Relaxed structures: P3221 SiO2(10-10) on Pmc21 AlGaN2(100) [wurtzite (11-20)]

1 cell of SiO2(10-10) on 1 of AlGaN2(100), with [1-210] along [001]; the film is strained by +4.4% and +1.0% in the plane and −1.1% along its normal. The learned potential PET-MAD placed the film on the substrate, for up to three pairs of terminations. DFT then relaxed up to 6 Å on each side of the interface, with the rest of the substrate held and the rest of the film rigid, and the same atoms of each slab alone.

The strained slab of P3221 SiO2(10-10) alone (30 O and 15 Si atoms), relaxed in r2SCAN+rVV10:
45
Lattice="5.0877 0 0 0 5.4351 0 0 0 34.56" pbc="T T F"
O 4.72 3.746 7.058
O 1.346 0.515 7.428
Si 0.037 4.963 7.889
Si 2.523 1.299 8.089
O 3.958 0.713 8.163
O 2.255 2.596 8.938
O 0.528 4.607 9.448
Si 1.299 3.337 10.049
O 0.341 2.169 10.621
O 2.283 3.914 11.2
O 3.479 0.782 11.751
Si 4.931 1.47 11.989
Si 2.386 5.129 12.271
O 0.926 0.363 12.498
O 4.816 2.662 13.078
O 2.918 4.48 13.651
Si 3.866 3.296 14.22
O 2.919 2.112 14.789
O 4.816 3.932 15.36
O 0.925 0.796 15.943
Si 2.386 1.463 16.169
Si 4.93 5.129 16.445
O 3.47 0.363 16.672
O 2.272 2.662 17.252
O 0.374 4.48 17.825
Si 1.322 3.296 18.394
O 0.375 2.112 18.964
O 2.272 3.932 19.535
O 3.469 0.796 20.117
Si 4.929 1.463 20.344
Si 2.386 5.129 20.62
O 0.926 0.363 20.847
O 4.816 2.662 21.427
O 2.913 4.472 22.001
Si 3.849 3.279 22.563
O 2.909 2.086 23.126
O 4.778 3.877 23.738
O 1.067 0.613 24.305
Si 2.454 1.409 24.519
Si 4.991 5.059 24.828
O 3.619 0.434 25.052
O 2.188 2.618 25.581
O 0.34 4.336 26.211
Si 0.953 2.904 26.586
O 0.412 1.927 27.601

The interface (12 Al, 12 Ga, 24 N, 30 O and 15 Si atoms), relaxed in r2SCAN+rVV10:
93
Lattice="5.0877 0 0 0 5.4351 0 0 0 51.84" pbc="T T F"
N 0.616 0.947 6.725
N 3.158 4.485 6.725
Ga 2.424 0.736 6.905
Ga 4.968 4.695 6.905
Al 0.004 1.836 8.233
Al 2.545 3.597 8.232
N 3.204 1.845 8.258
N 0.656 3.588 8.258
N 0.579 0.953 9.835
N 3.122 4.481 9.834
Ga 2.541 0.906 9.858
Ga 5.083 4.528 9.858
N 3.194 1.85 11.408
Al 5.086 1.818 11.409
N 0.649 3.585 11.408
Al 2.541 3.617 11.409
N 0.58 0.944 12.977
Ga 2.542 0.915 12.977
N 3.124 4.491 12.977
Ga 5.086 4.52 12.977
Al 0 1.816 14.548
N 3.199 1.854 14.548
N 0.655 3.581 14.548
Al 2.544 3.619 14.548
N 0.58 0.944 16.119
Ga 2.542 0.915 16.119
N 3.124 4.491 16.119
Ga 5.086 4.52 16.119
Al 0 1.816 17.689
N 3.199 1.854 17.689
N 0.655 3.581 17.689
Al 2.544 3.619 17.689
N 0.586 0.942 19.265
Ga 2.546 0.918 19.255
N 3.128 4.499 19.251
Ga 5.084 4.522 19.259
Al 5.081 1.827 20.821
N 3.198 1.864 20.796
Al 2.554 3.631 20.828
N 0.656 3.595 20.854
N 0.602 0.951 22.423
Ga 2.565 0.962 22.422
N 3.132 4.543 22.371
Ga 5.074 4.56 22.393
Al 4.985 1.902 23.838
N 3.212 1.942 23.862
N 0.722 3.621 24.008
Al 2.63 3.654 23.961
O 3.551 4.477 25.282
Si 5.034 3.939 25.511
O 4.899 2.346 26.067
O 0.937 4.751 26.486
O 2.636 1.217 27.224
Si 4.087 1.901 27.431
Si 1.427 0.246 27.713
O 0.069 0.98 28.214
O 3.881 3.257 28.287
O 1.947 4.868 29.003
Si 2.977 3.749 29.529
O 2.107 2.506 30.095
O 3.965 4.345 30.662
O 0.075 1.209 31.244
Si 1.535 1.877 31.471
Si 4.08 0.108 31.747
O 2.619 0.776 31.974
O 1.421 3.076 32.554
O 4.611 4.893 33.127
Si 0.471 3.71 33.696
O 4.612 2.526 34.265
O 1.421 4.345 34.836
O 2.619 1.209 35.419
Si 4.079 1.877 35.645
Si 1.536 0.108 35.921
O 0.075 0.776 36.148
O 3.965 3.076 36.728
O 2.068 4.893 37.301
Si 3.015 3.71 37.87
O 2.068 2.526 38.44
O 3.965 4.345 39.01
O 0.075 1.209 39.593
Si 1.535 1.877 39.82
Si 4.078 0.103 40.095
O 2.628 0.791 40.341
O 1.427 3.085 40.898
O 4.576 4.843 41.467
Si 0.456 3.686 42.044
O 4.772 2.447 42.698
O 1.429 4.442 43.135
O 3.143 0.853 43.939
Si 1.694 0.297 43.993
Si 4.293 2.054 44.248
O 0.525 1.063 44.694
O 3.863 3.217 45.137

The strained slab of P3221 SiO2(10-10) alone (30 O and 15 Si atoms), relaxed in r2SCAN+rVV10:
45
Lattice="5.0877 0 0 0 5.4351 0 0 0 34.56" pbc="T T F"
O 4.427 5.244 7.362
Si 0.032 4.16 8.155
O 4.606 2.669 8.427
O 1.351 4.405 9.058
O 2.737 1.184 9.607
Si 4.138 1.946 9.799
Si 1.597 0.179 10.124
O 0.192 0.945 10.353
O 3.941 3.149 10.88
O 2.062 4.932 11.514
Si 3.009 3.737 12.06
O 2.078 2.542 12.63
O 3.972 4.357 13.2
O 0.082 1.221 13.783
Si 1.542 1.889 14.01
Si 4.086 0.119 14.286
O 2.626 0.788 14.513
O 1.428 3.087 15.093
O 4.618 4.905 15.666
Si 0.478 3.721 16.235
O 4.619 2.538 16.804
O 1.428 4.357 17.375
O 2.625 1.221 17.957
Si 4.085 1.889 18.184
Si 1.542 0.119 18.46
O 0.082 0.788 18.687
O 3.972 3.087 19.267
O 2.074 4.905 19.84
Si 3.022 3.721 20.409
O 2.075 2.538 20.979
O 3.972 4.357 21.549
O 0.082 1.221 22.132
Si 1.542 1.889 22.359
Si 4.085 0.114 22.634
O 2.634 0.802 22.88
O 1.434 3.097 23.437
O 4.582 4.854 24.006
Si 0.462 3.698 24.583
O 4.778 2.458 25.237
O 1.435 4.453 25.674
Si 1.701 0.309 26.532
O 3.15 0.865 26.478
Si 4.3 2.066 26.787
O 0.532 1.075 27.233
O 3.87 3.229 27.676

The interface (12 Al, 12 Ga, 24 N, 30 O and 15 Si atoms), relaxed in r2SCAN+rVV10:
93
Lattice="5.0877 0 0 0 5.4351 0 0 0 51.84" pbc="T T F"
N 3.234 1.844 6.587
N 0.689 3.591 6.587
Al 4.994 1.993 6.798
Al 2.449 3.441 6.802
Ga 2.554 0.9 8.103
Ga 0.01 4.534 8.104
N 0.597 0.937 8.155
N 3.14 4.497 8.156
Al 0.003 1.819 9.745
N 3.195 1.841 9.721
N 0.65 3.593 9.721
Al 2.546 3.615 9.746
N 0.588 0.94 11.298
Ga 2.547 0.913 11.295
Ga 0.003 4.521 11.295
N 3.132 4.494 11.299
Al 0 1.816 12.864
N 3.199 1.854 12.864
N 0.655 3.581 12.864
Al 2.544 3.619 12.864
N 0.58 0.944 14.434
Ga 2.542 0.915 14.434
N 3.124 4.491 14.434
Ga 5.086 4.52 14.434
Al 0 1.816 16.005
N 3.199 1.854 16.005
N 0.655 3.581 16.005
Al 2.544 3.619 16.005
N 0.58 0.944 17.576
Ga 2.542 0.915 17.576
N 3.124 4.491 17.576
Ga 5.086 4.52 17.576
Al 5.084 1.816 19.136
N 3.196 1.853 19.139
N 0.653 3.584 19.149
Al 2.546 3.62 19.159
N 0.585 0.931 20.673
Ga 2.534 0.915 20.703
Ga 0.005 4.516 20.718
N 3.126 4.49 20.761
N 3.233 1.858 22.244
Al 0.032 1.773 22.287
N 0.644 3.547 22.299
Al 2.53 3.593 22.319
N 0.728 0.821 23.69
Ga 2.568 0.948 23.791
Ga 5.071 4.58 23.78
N 3.1 4.447 23.996
O 3.687 1.695 25.055
O 0.839 3.418 25.337
Si 2.387 4.155 25.576
Si 4.624 2.504 26.027
O 1.936 0.075 26.349
O 3.524 3.592 26.584
O 0.192 1.75 27.287
Si 1.212 0.563 27.702
O 0.414 4.73 28.298
O 2.265 1.149 28.783
O 3.502 3.391 29.463
Si 4.956 4.063 29.664
Si 2.408 2.294 29.932
O 0.948 2.962 30.159
O 4.837 5.262 30.739
O 2.939 1.644 31.312
Si 3.887 0.461 31.881
O 2.94 4.712 32.451
O 4.837 1.097 33.021
O 0.947 3.395 33.604
Si 2.407 4.063 33.831
Si 4.952 2.294 34.106
O 3.491 2.962 34.333
O 2.293 5.262 34.913
O 0.396 1.644 35.486
Si 1.343 0.461 36.055
O 0.397 4.712 36.625
O 2.293 1.097 37.196
O 3.491 3.395 37.778
Si 4.951 4.063 38.005
Si 2.408 2.294 38.281
O 0.948 2.962 38.508
O 4.837 5.262 39.088
O 2.935 1.636 39.662
Si 3.87 0.443 40.224
O 2.93 4.685 40.787
O 4.8 1.042 41.399
O 1.089 3.213 41.966
Si 2.476 4.009 42.18
Si 5.012 2.223 42.489
O 3.64 3.034 42.714
O 2.209 5.218 43.242
O 0.361 1.501 43.872
Si 0.974 0.068 44.247
O 0.433 4.527 45.262
